Relaxed structures: Pnma NiGe(101) on Fm-3m Au(111)

3 cells of NiGe(101) on 11 of Au(111), with [10-1] along [2-31]; the film is strained by +3.3% and −3.3% in the plane and −0.4% along its normal. The learned potential PET-MAD placed the film on the substrate, for up to three pairs of terminations. DFT then relaxed up to 6 Å on each side of the interface, with the rest of the substrate held and the rest of the film rigid, and the same atoms of each slab alone.

The interface (55 Au, 36 Ge and 36 Ni atoms), relaxed in r2SCAN+rVV10:
127
Lattice="-1.4537 7.5535 0 -10.1757 -2.5178 0 0 0 35.84" pbc="T T F"
Au -10.174 -0.842 6.817
Au -7.267 -0.842 6.817
Au -4.36 -0.842 6.817
Au -8.721 1.676 6.817
Au -5.813 1.676 6.817
Au -2.906 1.676 6.817
Au -10.174 4.194 6.817
Au -7.267 4.194 6.817
Au -4.36 4.194 6.817
Au -1.452 4.194 6.817
Au -2.906 6.712 6.817
Au -8.722 -0.004 9.245
Au -5.814 -0.004 9.245
Au -2.907 -0.004 9.245
Au -10.176 2.514 9.245
Au -7.268 2.514 9.245
Au -4.361 2.514 9.245
Au -1.454 2.514 9.245
Au -8.722 5.032 9.245
Au -5.814 5.032 9.245
Au -2.907 5.032 9.245
Au -1.454 7.549 9.245
Au -8.722 -1.679 11.616
Au -10.176 0.839 11.616
Au -7.268 0.839 11.616
Au -4.361 0.839 11.616
Au -1.454 0.839 11.616
Au -8.722 3.357 11.616
Au -5.815 3.357 11.616
Au -2.907 3.357 11.616
Au -7.268 5.875 11.616
Au -4.361 5.875 11.616
Au -1.454 5.875 11.616
Au -7.294 -0.807 13.934
Au -10.159 4.214 13.939
Au -7.2 4.219 13.919
Au -10.189 -0.875 13.961
Au -2.952 1.589 14.004
Au -8.688 1.789 13.951
Au -4.291 4.131 13.951
Au -1.38 4.187 13.987
Au -2.881 6.683 14.014
Au -4.405 -0.86 14.06
Au -5.829 1.659 14.153
Au -8.799 0.254 16.17
Au -8.599 3.741 16.236
Au -1.452 2.442 16.265
Au -5.703 4.6 16.32
Au -2.8 4.985 16.324
Au -6.25 -1.084 16.442
Au -2.951 -0.284 16.383
Au -11.221 4.962 16.366
Au -4.154 2.34 16.573
Au -6.771 1.853 17.084
Au -10.439 2.105 17.446
Ge -4.783 0.09 18.147
Ge -8.211 -1.06 18.208
Ge -1.339 0.706 18.151
Ge -8.826 3.612 18.847
Ge -5.532 4.421 18.833
Ge -2.276 5.246 18.903
Ni -8.505 1.253 19.014
Ni -1.788 2.938 18.97
Ni -10.99 4.651 18.983
Ni -7.523 5.627 18.978
Ni -4.265 6.436 18.967
Ni -5.128 2.191 19.11
Ni -10.511 2.567 20.416
Ni -7.103 3.404 20.432
Ni -3.76 4.211 20.422
Ni -8.085 -0.853 20.509
Ni -4.692 -0.014 20.486
Ge -10.134 0.296 20.489
Ni -1.289 0.814 20.479
Ge -6.733 1.131 20.54
Ge -3.306 1.966 20.542
Ge -10.922 4.804 21.272
Ge -7.523 5.663 21.278
Ge -4.153 6.49 21.271
Ge -8.872 3.172 22.043
Ge -2.097 4.849 22.039
Ge -5.483 4.016 22.06
Ge -8.242 0.161 22.737
Ge -4.843 0.998 22.728
Ge -1.447 1.83 22.726
Ni -10.273 1.3 22.821
Ni -6.874 2.138 22.835
Ni -3.477 2.973 22.833
Ni -9.283 5.451 22.858
Ni -5.892 6.295 22.872
Ni -2.502 7.121 22.858
Ni -9.821 -0.889 24.301
Ni -6.429 -0.05 24.301
Ni -3.037 0.789 24.301
Ni -8.823 3.25 24.374
Ni -5.431 4.089 24.374
Ge -10.86 4.395 24.429
Ni -2.039 4.929 24.374
Ge -7.468 5.235 24.429
Ge -4.077 6.074 24.429
Ge -10.207 1.388 25.159
Ge -6.815 2.228 25.159
Ge -3.423 3.067 25.159
Ge -8.18 -0.273 25.923
Ge -4.789 0.566 25.923
Ge -1.397 1.405 25.923
Ni -9.566 -2.141 26.64
Ni -6.174 -1.302 26.64
Ni -2.782 -0.462 26.64
Ge -8.981 4.258 26.665
Ge -5.589 5.097 26.665
Ge -2.197 5.936 26.665
Ni -8.553 1.968 26.786
Ni -5.162 2.808 26.786
Ni -1.77 3.647 26.786
Ni -10.541 3.175 28.048
Ni -7.149 4.015 28.048
Ni -3.757 4.854 28.048
Ni -8.1 -0.27 28.223
Ni -4.708 0.57 28.223
Ni -1.316 1.409 28.223
Ge -10.142 0.899 28.373
Ge -6.75 1.738 28.373
Ge -3.358 2.577 28.373
Ge -9.426 -2.209 28.988
Ge -6.034 -1.369 28.988
Ge -2.642 -0.53 28.988

The strained slab of Pnma NiGe(101) alone (36 Ge and 36 Ni atoms), relaxed in r2SCAN+rVV10:
72
Lattice="-1.4537 7.5535 0 -10.1757 -2.5178 0 0 0 24" pbc="T T F"
Ge -8.279 -0.769 6.614
Ge -4.882 0.071 6.614
Ge -1.492 0.913 6.613
Ge -8.963 3.701 7.195
Ge -5.57 4.542 7.195
Ge -2.179 5.377 7.194
Ni -11.013 4.856 7.38
Ni -7.619 5.698 7.38
Ni -4.224 6.538 7.381
Ni -8.545 1.426 7.553
Ni -5.152 2.266 7.553
Ni -1.76 3.104 7.553
Ni -10.54 2.6 8.801
Ni -7.148 3.44 8.8
Ni -3.756 4.279 8.801
Ge -10.101 0.324 8.92
Ge -6.709 1.164 8.918
Ge -3.317 2.003 8.92
Ni -8.064 -0.821 8.964
Ni -4.671 0.018 8.964
Ni -1.28 0.857 8.964
Ge -10.909 4.84 9.67
Ge -7.516 5.68 9.669
Ge -4.125 6.519 9.67
Ge -8.88 3.202 10.429
Ge -5.489 4.041 10.429
Ge -2.097 4.88 10.43
Ge -8.234 0.197 11.158
Ge -4.842 1.036 11.159
Ni -10.268 1.343 11.246
Ge -1.45 1.876 11.159
Ni -6.876 2.182 11.246
Ni -3.485 3.022 11.246
Ni -9.276 5.478 11.289
Ni -5.884 6.317 11.289
Ni -2.492 7.157 11.29
Ni -9.82 -0.832 12.717
Ni -6.428 0.007 12.717
Ni -3.036 0.847 12.717
Ni -8.822 3.307 12.789
Ni -5.43 4.147 12.789
Ge -10.859 4.453 12.845
Ni -2.038 4.986 12.789
Ge -7.467 5.292 12.845
Ge -4.075 6.131 12.845
Ge -10.206 1.446 13.575
Ge -6.814 2.285 13.575
Ge -3.422 3.124 13.575
Ge -8.179 -0.216 14.339
Ge -4.787 0.623 14.339
Ge -1.395 1.462 14.339
Ni -9.565 -2.084 15.055
Ni -6.173 -1.244 15.055
Ni -2.781 -0.405 15.055
Ge -8.98 4.315 15.08
Ge -5.588 5.154 15.08
Ge -2.196 5.993 15.08
Ni -8.552 2.026 15.202
Ni -5.16 2.865 15.202
Ni -1.768 3.704 15.202
Ni -10.54 3.233 16.463
Ni -7.148 4.072 16.463
Ni -3.756 4.911 16.463
Ni -8.099 -0.212 16.639
Ni -4.707 0.627 16.639
Ni -1.315 1.466 16.639
Ge -10.14 0.956 16.789
Ge -6.748 1.795 16.789
Ge -3.357 2.635 16.789
Ge -9.425 -2.151 17.403
Ge -6.033 -1.312 17.403
Ge -2.641 -0.473 17.403

The interface (55 Au, 36 Ge and 36 Ni atoms), relaxed in r2SCAN+rVV10:
127
Lattice="-1.4537 7.5535 0 -10.1757 -2.5178 0 0 0 35.84" pbc="T T F"
Au -10.174 -0.842 7
Au -7.267 -0.842 7
Au -4.36 -0.842 7
Au -8.721 1.676 7
Au -5.813 1.676 7
Au -2.906 1.676 7
Au -10.174 4.194 7
Au -7.267 4.194 7
Au -4.36 4.194 7
Au -1.452 4.194 7
Au -2.906 6.712 7
Au -8.722 -0.004 9.428
Au -5.814 -0.004 9.428
Au -2.907 -0.004 9.428
Au -10.176 2.514 9.428
Au -7.268 2.514 9.428
Au -4.361 2.514 9.428
Au -1.454 2.514 9.428
Au -8.722 5.032 9.428
Au -5.814 5.032 9.428
Au -2.907 5.032 9.428
Au -1.454 7.549 9.428
Au -8.722 -1.679 11.799
Au -10.176 0.839 11.799
Au -7.268 0.839 11.799
Au -4.361 0.839 11.799
Au -1.454 0.839 11.799
Au -8.722 3.357 11.799
Au -5.815 3.357 11.799
Au -2.907 3.357 11.799
Au -7.268 5.875 11.799
Au -4.361 5.875 11.799
Au -1.454 5.875 11.799
Au -10.182 -0.884 14.097
Au -2.926 1.649 14.103
Au -8.69 1.716 14.114
Au -5.825 1.659 14.143
Au -1.437 4.221 14.089
Au -7.231 -0.848 14.179
Au -4.412 4.188 14.161
Au -10.168 4.255 14.215
Au -7.262 4.263 14.231
Au -2.916 6.745 14.186
Au -4.336 -0.818 14.267
Au -8.849 -0.035 16.381
Au -10.109 2.525 16.424
Au -1.458 2.489 16.354
Au -2.924 5.002 16.376
Au -4.281 2.321 16.458
Au -7.135 2.637 16.511
Au -6.032 0.029 16.705
Au -5.805 5.25 16.726
Au -8.753 5.09 16.817
Au -2.765 -0.022 16.883
Au -11.585 4.979 16.851
Ge -1.632 3.831 18.622
Ni -7.896 -0.16 18.701
Ni -4.541 0.737 18.69
Ni -1.21 1.508 18.696
Ge -8.459 2.076 18.685
Ge -5.003 3.021 18.782
Ni -10.458 3.293 18.832
Ni -7.092 4.064 18.767
Ni -3.675 5.002 18.814
Ge -9.049 5.156 19.443
Ge -5.707 6.009 19.355
Ge -2.283 6.849 19.406
Ge -9.616 -0.743 20.178
Ge -6.189 0.108 20.215
Ge -2.838 0.936 20.234
Ge -10.272 2.241 20.924
Ge -6.891 3.077 20.904
Ge -3.478 3.944 20.919
Ni -8.234 1.092 21.028
Ni -4.84 1.958 21.045
Ni -1.453 2.786 21.015
Ni -10.685 4.531 21.073
Ni -7.28 5.359 21.063
Ni -3.927 6.217 21.076
Ni -9.669 -0.851 22.527
Ni -6.277 0 22.546
Ni -8.686 3.295 22.488
Ni -5.292 4.134 22.488
Ni -1.898 4.977 22.495
Ni -2.891 0.834 22.559
Ge -9.09 5.566 22.642
Ge -5.711 6.4 22.648
Ge -2.317 7.242 22.638
Ge -8.284 1.013 23.344
Ge -1.491 2.694 23.338
Ge -4.891 1.865 23.353
Ge -10.323 2.679 24.096
Ge -6.931 3.519 24.096
Ge -3.54 4.358 24.096
Ge -9.519 -1.857 24.838
Ge -6.127 -1.017 24.838
Ge -2.735 -0.178 24.838
Ni -9.926 0.411 24.938
Ni -6.534 1.25 24.938
Ni -3.142 2.089 24.938
Ni -8.936 4.547 24.876
Ni -5.544 5.386 24.876
Ni -2.152 6.225 24.876
Ni -7.934 -0.851 26.372
Ni -4.542 -0.012 26.372
Ni -1.15 0.827 26.372
Ni -10.381 2.551 26.398
Ni -6.989 3.39 26.398
Ni -3.597 4.229 26.398
Ge -8.342 1.443 26.529
Ge -4.95 2.282 26.529
Ge -1.558 3.121 26.529
Ge -8.999 4.444 27.209
Ge -5.607 5.284 27.209
Ge -2.215 6.123 27.209
Ge -9.557 -1.461 28.136
Ge -6.165 -0.622 28.136
Ge -2.773 0.217 28.136
Ni -8.217 0.465 28.614
Ni -4.825 1.304 28.614
Ni -1.433 2.143 28.614
Ni -10.646 3.843 28.668
Ni -7.254 4.682 28.668
Ni -3.862 5.521 28.668
Ge -10.283 1.573 28.825
Ge -6.891 2.413 28.825
Ge -3.499 3.252 28.825

The strained slab of Pnma NiGe(101) alone (36 Ge and 36 Ni atoms), relaxed in r2SCAN+rVV10:
72
Lattice="-1.4537 7.5535 0 -10.1757 -2.5178 0 0 0 24" pbc="T T F"
Ge -8.369 2.082 6.899
Ge -4.978 2.926 6.905
Ge -1.581 3.763 6.901
Ni -7.997 -0.17 7.073
Ni -4.604 0.672 7.073
Ni -1.209 1.512 7.073
Ni -10.426 3.201 7.076
Ni -7.042 4.037 7.075
Ni -3.64 4.88 7.076
Ge -9.072 5.123 7.617
Ge -5.679 5.959 7.612
Ge -2.286 6.801 7.614
Ge -9.633 -0.813 8.506
Ge -6.242 0.026 8.503
Ge -2.849 0.866 8.503
Ge -10.29 2.218 9.162
Ge -6.899 3.057 9.162
Ge -3.507 3.897 9.162
Ni -8.255 1.102 9.324
Ni -4.865 1.941 9.321
Ni -1.473 2.781 9.323
Ni -10.7 4.495 9.371
Ni -7.304 5.336 9.369
Ni -3.915 6.175 9.369
Ni -6.3 -0.029 10.849
Ni -2.909 0.811 10.849
Ni -8.705 3.266 10.778
Ni -5.313 4.106 10.777
Ni -1.921 4.945 10.777
Ni -9.692 -0.868 10.851
Ge -9.117 5.536 10.919
Ge -5.725 6.375 10.92
Ge -2.335 7.214 10.92
Ge -8.299 0.994 11.632
Ge -4.909 1.834 11.631
Ge -1.517 2.673 11.631
Ge -10.342 2.65 12.38
Ge -6.95 3.489 12.38
Ge -3.558 4.328 12.38
Ge -9.537 -1.886 13.122
Ge -6.146 -1.047 13.122
Ge -2.754 -0.207 13.122
Ni -9.944 0.381 13.223
Ni -6.552 1.22 13.223
Ni -3.161 2.06 13.223
Ni -8.955 4.517 13.16
Ni -5.563 5.357 13.16
Ni -2.171 6.196 13.16
Ni -7.952 -0.881 14.656
Ni -4.561 -0.042 14.656
Ni -1.169 0.798 14.656
Ni -10.4 2.521 14.683
Ni -7.008 3.36 14.683
Ni -3.616 4.2 14.683
Ge -8.361 1.413 14.813
Ge -4.969 2.252 14.813
Ge -1.577 3.092 14.813
Ge -9.017 4.415 15.493
Ge -5.625 5.254 15.493
Ge -2.233 6.093 15.493
Ge -9.575 -1.491 16.42
Ge -6.183 -0.651 16.42
Ge -2.791 0.188 16.42
Ni -8.235 0.435 16.898
Ni -4.843 1.274 16.898
Ni -1.451 2.114 16.898
Ni -10.664 3.813 16.953
Ni -7.272 4.652 16.953
Ni -3.88 5.492 16.953
Ge -10.302 1.544 17.109
Ge -6.91 2.383 17.109
Ge -3.518 3.222 17.109
